Relaxed surfaces of Ba3SiO (Pnma)

Miller indices refer to the conventional cell with roughly a = 7.7 Å, b = 10.8 Å, c = 7.6 Å. A slab's termination, or an adsorbate's site, needn't be the most stable one. Unless it was free, the lattice is the bulk crystal's, which may come from another functional.

A (100) slab (24 Ba, 8 O and 8 Si atoms), relaxed in r2SCAN+rVV10:
40
Lattice="7.5046 0 0 0 10.6889 0 0 0 30.4338" pbc="T T F"
Ba 1.41 0.086 8.176
Ba 1.41 5.258 8.176
Ba 4.209 2.672 9.388
O 3.502 0.104 9.581
O 3.502 5.24 9.581
Ba 3.646 8.017 9.671
Si 0.329 8.017 9.755
Si 0.164 2.672 9.878
Ba 5.914 5.597 11.054
Ba 5.914 10.437 11.054
Ba 2.172 0.334 11.815
Ba 2.172 5.01 11.815
Si 3.907 8.017 13.036
O 7.423 0.002 13.308
Ba 7.012 2.672 13.272
O 7.423 5.342 13.308
Ba 0.47 8.017 13.329
Si 3.745 2.672 13.578
Ba 5.357 5.728 14.907
Ba 5.357 10.305 14.907
Ba 1.605 0.384 15.527
Ba 1.605 4.961 15.527
Si 7.498 8.017 16.855
Ba 4.223 2.672 17.105
O 3.671 5.347 17.126
O 3.671 10.687 17.126
Ba 3.259 8.017 17.162
Si 0.154 2.672 17.398
Ba 5.924 5.679 18.619
Ba 5.924 10.355 18.619
Ba 2.162 0.252 19.379
Ba 2.162 5.092 19.379
Si 3.916 8.017 20.556
Si 4.082 2.672 20.679
Ba 7.398 2.672 20.763
O 7.254 5.449 20.853
O 7.254 10.584 20.853
Ba 0.457 8.017 21.045
Ba 5.162 5.431 22.258
Ba 5.162 10.603 22.258

A (001) slab (24 Ba, 8 O and 8 Si atoms), relaxed in r2SCAN+rVV10 with the first 16 atoms held:
40
Lattice="7.5736 0 0 0 10.6889 0 0 0 30.289" pbc="T T F"
Ba 3.898 2.672 12.724
Si 0.228 8.017 13.196
O 3.787 0 13.268
Si 7.345 2.672 13.341
O 3.787 5.344 13.268
Ba 3.675 8.017 13.813
Ba 1.637 0.404 14.884
Ba 1.637 4.94 14.884
Ba 5.423 0.404 15.405
Ba 5.423 4.94 15.405
Ba 7.462 8.017 16.476
Si 3.558 2.672 16.948
O 0 0 17.021
O 0 5.344 17.021
Si 4.015 8.017 17.093
Ba 0.112 2.672 17.565
Ba 5.212 0.061 8.113
Ba 5.212 5.284 8.113
Ba 0.166 8.017 9.21
O 7.31 5.4 9.55
O 7.31 10.633 9.55
Si 3.946 2.672 9.584
Si 4.09 8.017 9.733
Ba 0.093 2.672 9.808
Ba 2.183 5.593 11.047
Ba 2.183 10.441 11.047
Ba 5.977 5.68 11.773
Ba 5.977 10.354 11.773
Ba 2.19 5.68 18.516
Ba 2.19 10.354 18.516
Ba 5.97 5.593 19.242
Ba 5.97 10.441 19.242
Ba 3.88 2.672 20.481
Si 0.304 8.017 20.556
Si 0.159 2.672 20.705
O 3.523 5.4 20.739
O 3.523 10.633 20.739
Ba 3.953 8.017 21.079
Ba 1.425 0.061 22.176
Ba 1.425 5.284 22.176
